Relaxed structures: Fm-3m ZrC(100) on Fm-3m LiI(100)

8 cells of ZrC(100) on 5 of LiI(100), with [010] along [01-3]; the film is strained by +0.3% and +0.3% in the plane and +0.0% along its normal. The learned potential PET-MAD placed the film on the substrate, for up to three pairs of terminations. DFT then relaxed up to 6 Å on each side of the interface, with the rest of the substrate held and the rest of the film rigid, and the same atoms of each slab alone.

The interface (40 C, 35 I, 35 Li and 40 Zr atoms), relaxed in r2SCAN+rVV10:
150
Lattice="4.2215 8.443 0 -8.443 4.2215 0 0 0 44.8" pbc="T T F"
I -2.106 2.107 7.153
I -6.327 6.328 7.153
I -2.106 6.328 7.153
I 2.116 6.328 7.153
I -2.106 10.55 7.153
Li -8.438 4.223 7.419
Li -4.216 4.223 7.419
Li 0.005 4.223 7.419
Li -4.216 8.444 7.419
Li 0.005 8.444 7.419
Li -2.097 2.118 10.082
Li -6.319 6.339 10.082
Li -2.097 6.339 10.082
Li 2.124 6.339 10.082
Li -2.097 10.561 10.082
I -8.44 4.219 10.213
I -4.218 4.219 10.213
I 0.003 4.219 10.213
I -4.218 8.441 10.213
I 0.003 8.441 10.213
Li 0 0 13.132
I -2.111 2.111 13.132
Li -4.221 4.221 13.132
Li 0 4.221 13.132
I -6.332 6.332 13.132
I -2.111 6.332 13.132
I 2.111 6.332 13.132
Li -4.221 8.443 13.132
Li 0 8.443 13.132
I -2.111 10.554 13.132
I 0 0 16.117
Li -2.111 2.111 16.117
I -4.221 4.221 16.117
I 0 4.221 16.117
Li -6.332 6.332 16.117
Li -2.111 6.332 16.117
Li 2.111 6.332 16.117
I -4.221 8.443 16.117
I 0 8.443 16.117
Li -2.111 10.554 16.117
Li 0 0 19.102
I -2.111 2.111 19.102
Li -4.221 4.221 19.102
Li 0 4.221 19.102
I -6.332 6.332 19.102
I -2.111 6.332 19.102
I 2.111 6.332 19.102
Li -4.221 8.443 19.102
Li 0 8.443 19.102
I -2.111 10.554 19.102
Li -2.267 2.112 22.005
I -8.417 4.227 22.049
I -4.262 4.219 22.043
I -0.004 8.402 22.029
I -4.232 8.451 22.017
I -0.021 4.256 22.054
Li -6.346 6.306 22.085
Li -2.156 6.28 22.079
Li 2.082 6.428 22.057
Li -1.978 10.52 22.051
Li -4.126 8.241 24.728
Li -0.012 0.159 24.871
Li -0.116 4.35 24.875
I -2.083 2.178 25.036
I 2.286 6.464 25.039
I -6.527 6.47 25.058
I -1.965 10.21 25.105
I -2.362 6.087 25.172
Li -4.324 3.608 25.988
Li 0.616 8.583 26.002
C -4.446 3.427 28.221
C 0.786 8.644 28.223
C -0.229 1.244 28.323
Zr -2.322 2.332 28.305
C -1.253 4.422 28.332
Zr -1.337 9.719 28.332
Zr 0.837 3.383 28.386
Zr -6.581 4.456 28.378
Zr -3.398 5.535 28.359
C 1.857 5.46 28.38
Zr -0.247 6.529 28.383
C -5.477 6.563 28.384
C -2.361 7.644 28.375
Zr 2.93 7.58 28.362
Zr -4.469 8.666 28.432
C -3.436 10.788 28.366
Zr -0.249 1.275 30.644
C -2.358 2.324 30.593
Zr -4.454 3.382 30.629
C 0.812 3.375 30.635
C -6.566 4.439 30.616
Zr -1.302 4.434 30.643
C -3.397 5.489 30.624
C -0.241 6.556 30.618
C 2.913 7.613 30.619
C -4.46 8.667 30.647
Zr 0.814 8.673 30.631
C -1.285 9.732 30.609
Zr 1.866 5.501 30.665
Zr -5.516 6.546 30.664
Zr -2.344 7.609 30.658
Zr -3.401 10.78 30.658
C -0.24 1.276 32.988
Zr -2.351 2.331 32.988
C -4.462 3.386 32.988
Zr 0.815 3.386 32.988
Zr -6.573 4.442 32.988
C -1.296 4.442 32.988
Zr -3.406 5.497 32.988
C 1.871 5.497 32.988
C -5.517 6.553 32.988
Zr -0.24 6.553 32.988
C -2.351 7.608 32.988
Zr 2.926 7.608 32.988
Zr -4.462 8.663 32.988
C 0.815 8.663 32.988
Zr -1.296 9.719 32.988
C -3.406 10.774 32.988
Zr -0.242 1.277 35.306
C -2.353 2.329 35.342
Zr -4.463 3.388 35.306
C 0.813 3.385 35.342
C -6.575 4.44 35.342
Zr -1.297 4.443 35.306
C -3.409 5.495 35.342
Zr 1.869 5.498 35.306
Zr -5.519 6.554 35.306
C -0.242 6.551 35.342
Zr -2.353 7.609 35.306
C 2.924 7.606 35.342
C -4.464 8.661 35.342
Zr 0.814 8.664 35.306
C -1.298 9.717 35.342
Zr -3.408 10.775 35.306
Zr -2.354 2.331 37.594
Zr 0.812 3.386 37.594
Zr -6.575 4.441 37.594
Zr -3.409 5.497 37.594
Zr -0.243 6.552 37.594
Zr 2.923 7.607 37.594
Zr -4.464 8.663 37.594
Zr -1.298 9.718 37.594
C -0.241 1.273 37.669
C -4.462 3.383 37.669
C -1.296 4.439 37.669
C 1.87 5.494 37.669
C -5.518 6.549 37.669
C -2.351 7.605 37.669
C 0.815 8.66 37.669
C -3.407 10.771 37.669

The strained slab of Fm-3m ZrC(100) alone (40 C and 40 Zr atoms), relaxed in r2SCAN+rVV10:
80
Lattice="4.2215 8.443 0 -8.443 4.2215 0 0 0 22.4" pbc="T T F"
C -0.24 1.272 6.534
C -4.462 3.383 6.534
C -1.296 4.438 6.534
C 1.87 5.494 6.534
C -5.517 6.549 6.534
C -2.351 7.604 6.534
C 0.815 8.66 6.534
C -3.406 10.77 6.534
Zr -2.352 2.329 6.59
Zr 0.814 3.384 6.59
Zr -6.574 4.439 6.59
Zr -3.408 5.495 6.59
Zr -0.241 6.55 6.59
Zr 2.925 7.606 6.59
Zr -4.463 8.661 6.59
Zr -1.297 9.716 6.59
C -2.352 2.329 8.833
C 0.814 3.384 8.833
C -6.573 4.439 8.833
C -3.407 5.495 8.833
C -0.241 6.55 8.833
C 2.925 7.605 8.833
C -4.463 8.661 8.833
C -1.296 9.716 8.833
Zr -0.241 1.274 8.869
Zr -4.463 3.384 8.869
Zr -1.296 4.44 8.869
Zr 1.87 5.495 8.869
Zr -5.518 6.551 8.869
Zr -2.352 7.606 8.869
Zr 0.814 8.661 8.869
Zr -3.407 10.772 8.869
C -0.241 1.274 11.201
Zr -2.352 2.329 11.201
C -4.462 3.385 11.201
Zr 0.815 3.385 11.201
Zr -6.573 4.44 11.201
C -1.296 4.44 11.201
Zr -3.407 5.495 11.201
C 1.87 5.495 11.201
C -5.518 6.551 11.201
Zr -0.241 6.551 11.201
C -2.352 7.606 11.201
Zr 2.925 7.606 11.201
Zr -4.462 8.662 11.201
C 0.815 8.662 11.201
Zr -1.296 9.717 11.201
C -3.407 10.772 11.201
Zr -0.242 1.275 13.519
Zr -4.464 3.386 13.519
Zr -1.298 4.441 13.519
Zr 1.868 5.496 13.519
Zr -5.519 6.552 13.519
Zr -2.353 7.607 13.519
Zr 0.813 8.662 13.519
Zr -3.409 10.773 13.519
C -2.354 2.327 13.555
C 0.812 3.383 13.555
C -6.575 4.438 13.555
C -3.409 5.493 13.555
C -0.243 6.549 13.555
C 2.923 7.604 13.555
C -4.465 8.659 13.555
C -1.299 9.715 13.555
Zr -2.354 2.329 15.807
Zr 0.812 3.384 15.807
Zr -6.576 4.439 15.807
Zr -3.41 5.495 15.807
Zr -0.243 6.55 15.807
Zr 2.923 7.606 15.807
Zr -4.465 8.661 15.807
Zr -1.299 9.716 15.807
C -0.241 1.271 15.882
C -4.463 3.381 15.882
C -1.297 4.437 15.882
C 1.87 5.492 15.882
C -5.518 6.548 15.882
C -2.352 7.603 15.882
C 0.814 8.658 15.882
C -3.407 10.769 15.882
